Relaxed structures from a DFT study of these cases:
- Mg in place of one Mo atom 1.1 Å below the Si-terminated tetragonal MoSi2(112) surface
- Mg in place of one Mo atom 3.1 Å below the Si-terminated tetragonal MoSi2(112) surface
- Mg in place of one Mo atom 5.0 Å below the Si-terminated tetragonal MoSi2(112) surface

They can include metastable forms, forms that only their symmetry keeps from distorting, and reference structures, such as a clean host or a free molecule. Many lattices were held, and may come from another functional. Learned potentials proposed many of the starting structures, and made any amorphous part.

A slab (1 Mg, 19 Mo and 48 Si atoms), relaxed in rev-vdW-DF2 with the first 20 atoms held:
68
Lattice="9.0932 0 0 -4.5466 9.0856 0 0 0 24" pbc="T T F"
Si 2.273 3.452 5.5
Si 6.82 3.452 5.5
Si -2.273 7.995 5.5
Si 2.273 7.995 5.5
Si 0 2.289 6.172
Si 4.546 2.289 6.172
Si 0 6.832 6.172
Si 4.546 6.832 6.172
Mo 2.273 1.168 6.82
Mo 6.82 1.168 6.82
Mo -2.273 5.711 6.82
Mo 2.273 5.711 6.82
Si 0 0.047 7.468
Si 4.546 0.047 7.468
Si 0 4.59 7.468
Si 4.546 4.59 7.468
Si 2.273 3.426 8.141
Si 6.82 3.426 8.141
Si -2.273 7.969 8.141
Si 2.273 7.969 8.141
Mo 0.003 2.29 8.811
Mo 4.544 2.292 8.801
Mo -0.001 6.838 8.803
Mo 4.548 6.84 8.8
Si 2.273 1.156 9.4
Si 6.819 1.159 9.4
Si -2.274 5.705 9.409
Si 2.273 5.709 9.397
Si 0.003 0.006 10.125
Si 4.551 0.004 10.091
Si 4.545 4.548 10.097
Si -0.004 4.553 10.098
Mo 2.267 3.421 10.761
Mo 6.816 3.418 10.752
Mo -2.284 7.962 10.773
Mo 2.285 7.971 10.76
Si -0.008 2.287 11.414
Si 4.548 2.29 11.414
Si 0.004 6.84 11.425
Si 4.554 6.839 11.412
Si 2.273 1.145 12.074
Si 6.821 1.149 12.076
Si -2.277 5.657 12.092
Si 2.254 5.689 12.063
Mo 4.54 0.017 12.695
Mo -0.001 4.547 12.701
Mo 4.534 4.56 12.715
Mo -4.53 9.08 12.836
Si 2.252 3.407 13.327
Si 6.804 3.408 13.332
Si -2.163 7.955 13.29
Si 2.262 7.969 13.342
Si 4.384 6.719 14.04
Si -0.045 2.368 14.074
Si 4.492 2.305 14.154
Si 0.031 6.794 14.165
Mo 6.725 1.127 14.615
Mo 2.238 1.166 14.606
Mo 2.257 5.637 14.61
Mg -2.275 5.649 14.983
Si 4.409 0.044 15.338
Si 4.379 4.487 15.376
Si 0.039 4.566 15.437
Si -3.263 8.008 15.469
Si -0.221 0.616 15.68
Si 2.231 3.326 15.847
Si 1.92 7.866 15.795
Si 6.445 3.172 15.953

A slab (1 Mg, 19 Mo and 48 Si atoms), relaxed in rev-vdW-DF2 with the first 20 atoms held:
68
Lattice="9.0932 0 0 -4.5466 9.0856 0 0 0 24" pbc="T T F"
Si 2.273 3.452 5.5
Si 6.82 3.452 5.5
Si -2.273 7.995 5.5
Si 2.273 7.995 5.5
Si 0 2.289 6.172
Si 4.546 2.289 6.172
Si 0 6.832 6.172
Si 4.546 6.832 6.172
Mo 2.273 1.168 6.82
Mo 6.82 1.168 6.82
Mo -2.273 5.711 6.82
Mo 2.273 5.711 6.82
Si 0 0.047 7.468
Si 4.546 0.047 7.468
Si 0 4.59 7.468
Si 4.546 4.59 7.468
Si 2.273 3.426 8.141
Si 6.82 3.426 8.141
Si -2.273 7.969 8.141
Si 2.273 7.969 8.141
Mo 0.006 2.294 8.796
Mo 4.542 2.293 8.796
Mo -0.001 6.837 8.791
Mo 4.548 6.837 8.79
Si 2.273 1.157 9.402
Si 6.82 1.166 9.404
Si -2.273 5.707 9.42
Si 2.273 5.709 9.398
Si -0.002 0.004 10.094
Si 4.55 0.004 10.095
Si -0.005 4.555 10.097
Si 4.553 4.554 10.096
Mo 2.274 7.971 10.739
Mo 2.273 3.42 10.762
Mo 6.821 3.42 10.752
Mo -2.274 7.96 10.769
Si -0.009 2.296 11.426
Si 4.555 2.295 11.427
Si -0.011 6.84 11.424
Si 4.557 6.84 11.421
Si 2.274 1.121 12.05
Si 6.82 1.161 12.095
Si -2.273 5.687 12.123
Si 2.272 5.701 12.056
Mo 0.02 0.009 12.719
Mo 4.527 0.008 12.717
Mo 0.012 4.555 12.7
Mo 4.534 4.557 12.696
Si 2.274 3.419 13.285
Si 6.817 3.489 13.337
Si 2.274 7.952 13.304
Si -2.273 7.966 13.413
Si 0.017 6.774 14.135
Si 4.533 6.773 14.133
Si -0.016 2.293 14.165
Si 4.564 2.296 14.174
Mo 6.818 1.082 14.626
Mo 2.271 1.158 14.628
Mo 2.275 5.668 14.595
Si 4.537 4.597 15.349
Si -4.51 9.037 15.3
Si -0.036 9.04 15.301
Si 0.014 4.606 15.354
Mg -2.273 6.015 15.639
Si 2.273 3.389 15.726
Si 6.823 3.25 15.799
Si 2.278 7.877 15.789
Si -2.273 8.545 16.432

A slab (1 Mg, 19 Mo and 48 Si atoms), relaxed in rev-vdW-DF2 with the first 20 atoms held:
68
Lattice="9.0932 0 0 -4.5466 9.0856 0 0 0 24" pbc="T T F"
Si 2.273 3.452 5.5
Si 6.82 3.452 5.5
Si -2.273 7.995 5.5
Si 2.273 7.995 5.5
Si 0 2.289 6.172
Si 4.546 2.289 6.172
Si 0 6.832 6.172
Si 4.546 6.832 6.172
Mo 2.273 1.168 6.82
Mo 6.82 1.168 6.82
Mo -2.273 5.711 6.82
Mo 2.273 5.711 6.82
Si 0 0.047 7.468
Si 4.546 0.047 7.468
Si 0 4.59 7.468
Si 4.546 4.59 7.468
Si 2.273 3.426 8.141
Si 6.82 3.426 8.141
Si -2.273 7.969 8.141
Si 2.273 7.969 8.141
Mo 0 2.294 8.795
Mo 4.547 2.291 8.792
Mo 0 6.84 8.824
Mo 4.547 6.833 8.789
Si 2.273 1.157 9.402
Si 6.82 1.157 9.403
Si -2.278 5.7 9.406
Si 2.277 5.701 9.408
Si 0.003 0.006 10.111
Si 4.545 0.013 10.094
Si 0 4.543 10.112
Si 4.545 4.548 10.097
Mo 2.279 3.418 10.749
Mo 6.813 3.416 10.752
Mo -2.292 7.961 10.771
Mo 2.291 7.962 10.767
Si -0.001 2.331 11.416
Si 4.549 2.295 11.417
Si 0.002 6.823 11.437
Si 4.544 6.836 11.386
Si 2.313 1.146 12.069
Si 6.791 1.141 12.069
Si -2.27 5.663 12.088
Si 2.273 5.667 12.094
Mo 0.001 4.539 12.716
Mo 4.549 4.559 12.702
Mo 0.004 9.077 12.678
Mg 0.013 0.08 13.026
Si 2.22 3.38 13.337
Si -2.101 7.922 13.331
Si 2.103 7.923 13.327
Si 6.87 3.372 13.352
Si 4.562 6.595 14.143
Si 4.546 2.294 14.168
Si -0.017 6.822 14.241
Si -0.001 2.297 14.544
Mo 2.35 1.126 14.61
Mo 6.75 1.115 14.609
Mo -2.271 5.621 14.651
Mo 2.249 5.654 14.68
Si 4.5 0.07 15.329
Si 4.541 4.489 15.338
Si -0.018 4.552 15.309
Si 3.401 8.16 15.492
Si -3.02 7.987 15.598
Si 2.321 3.304 15.832
Si 6.773 3.319 15.863
Si 1.22 7.427 16.463

A slab (1 Mg, 19 Mo and 48 Si atoms), relaxed in rev-vdW-DF2 with the first 20 atoms held:
68
Lattice="9.0932 0 0 -4.5466 9.0856 0 0 0 24" pbc="T T F"
Si 2.273 3.452 5.5
Si 6.82 3.452 5.5
Si -2.273 7.995 5.5
Si 2.273 7.995 5.5
Si 0 2.289 6.172
Si 4.546 2.289 6.172
Si 0 6.832 6.172
Si 4.546 6.832 6.172
Mo 2.273 1.168 6.82
Mo 6.82 1.168 6.82
Mo -2.273 5.711 6.82
Mo 2.273 5.711 6.82
Si 0 0.047 7.468
Si 4.546 0.047 7.468
Si 0 4.59 7.468
Si 4.546 4.59 7.468
Si 2.273 3.426 8.141
Si 6.82 3.426 8.141
Si -2.273 7.969 8.141
Si 2.273 7.969 8.141
Mo 0 2.294 8.798
Mo 4.547 2.291 8.803
Mo -0.001 6.843 8.834
Mo 4.548 6.827 8.793
Si 2.276 1.161 9.407
Si 6.818 1.161 9.406
Si -2.274 5.701 9.408
Si 2.275 5.7 9.407
Si 4.547 9.075 10.05
Si 4.548 0.014 10.11
Si 0.001 4.546 10.109
Si 4.546 4.535 10.095
Mo 2.276 3.418 10.761
Mo 6.817 3.416 10.761
Mo -2.293 7.969 10.779
Mo 2.292 7.968 10.778
Si 0.002 2.341 11.402
Si 4.548 2.316 11.446
Si 4.547 6.782 11.365
Si 0.003 6.83 11.455
Si 6.769 1.147 12.081
Si 2.334 1.15 12.088
Si -2.283 5.672 12.099
Si 2.279 5.674 12.097
Mo 4.552 0.006 12.723
Mo -0.002 4.544 12.716
Mo 4.546 4.561 12.715
Mg 0.008 0.024 12.756
Si -2.147 7.918 13.349
Si 2.245 3.389 13.361
Si 6.84 3.39 13.353
Si 2.184 7.92 13.365
Si 4.544 2.277 14.191
Si -0.004 6.813 14.231
Si 0.001 2.375 14.402
Si 4.519 6.763 14.357
Mo 2.282 1.105 14.643
Mo 6.819 1.099 14.641
Mo 2.256 5.637 14.646
Mo -2.266 5.643 14.65
Si 4.508 0.037 15.347
Si 4.53 4.5 15.309
Si -0.005 4.567 15.341
Si 4.464 9.081 15.393
Si -2.529 7.891 15.818
Si 2.268 3.33 15.917
Si 6.759 3.337 15.891
Si 2.054 7.869 15.891

A slab (1 Mg, 19 Mo and 48 Si atoms), relaxed in rev-vdW-DF2 with the first 20 atoms held:
68
Lattice="9.0932 0 0 -4.5466 9.0856 0 0 0 24" pbc="T T F"
Si 2.273 3.452 5.5
Si 6.82 3.452 5.5
Si -2.273 7.995 5.5
Si 2.273 7.995 5.5
Si 0 2.289 6.172
Si 4.546 2.289 6.172
Si 0 6.832 6.172
Si 4.546 6.832 6.172
Mo 2.273 1.168 6.82
Mo 6.82 1.168 6.82
Mo -2.273 5.711 6.82
Mo 2.273 5.711 6.82
Si 0 0.047 7.468
Si 4.546 0.047 7.468
Si 0 4.59 7.468
Si 4.546 4.59 7.468
Si 2.273 3.426 8.141
Si 6.82 3.426 8.141
Si -2.273 7.969 8.141
Si 2.273 7.969 8.141
Mo -0.001 2.288 8.813
Mo 4.548 2.288 8.813
Mo 0.009 6.836 8.823
Mo 4.537 6.836 8.824
Si 2.273 1.171 9.399
Si 6.821 1.203 9.383
Si -2.273 5.698 9.425
Si 2.274 5.651 9.358
Si 0.068 0.013 10.104
Si 4.478 0.013 10.104
Si 0.005 4.55 10.115
Si 4.54 4.55 10.114
Mo 2.273 3.421 10.758
Mo 6.818 3.412 10.769
Mo -2.274 7.954 10.76
Mg 2.274 7.959 10.789
Si -0.005 2.287 11.455
Si 4.552 2.287 11.456
Si -0.063 6.822 11.474
Si 4.613 6.822 11.474
Si 2.273 1.124 12.081
Si -2.273 5.655 12.115
Si 6.818 1.183 12.172
Si 2.272 5.631 12.154
Mo 0.001 4.541 12.732
Mo 4.544 4.542 12.733
Mo 0.014 9.078 12.711
Mo 4.53 9.077 12.713
Si 2.274 3.381 13.337
Si -2.272 7.913 13.345
Si 6.819 3.401 13.363
Si 2.27 7.934 13.45
Si -0.01 2.278 14.249
Si 4.542 2.281 14.251
Si -0.006 6.81 14.274
Si 4.539 6.809 14.273
Mo 2.272 1.079 14.625
Mo 6.817 1.107 14.685
Mo -2.275 5.631 14.671
Mo 2.27 5.623 14.684
Si -0.023 4.519 15.348
Si -0.02 9.064 15.329
Si 4.505 9.063 15.333
Si 4.516 4.518 15.35
Si 2.163 3.294 15.844
Si 6.709 3.321 15.869
Si -2.408 7.862 15.86
Si 2.136 7.85 15.944
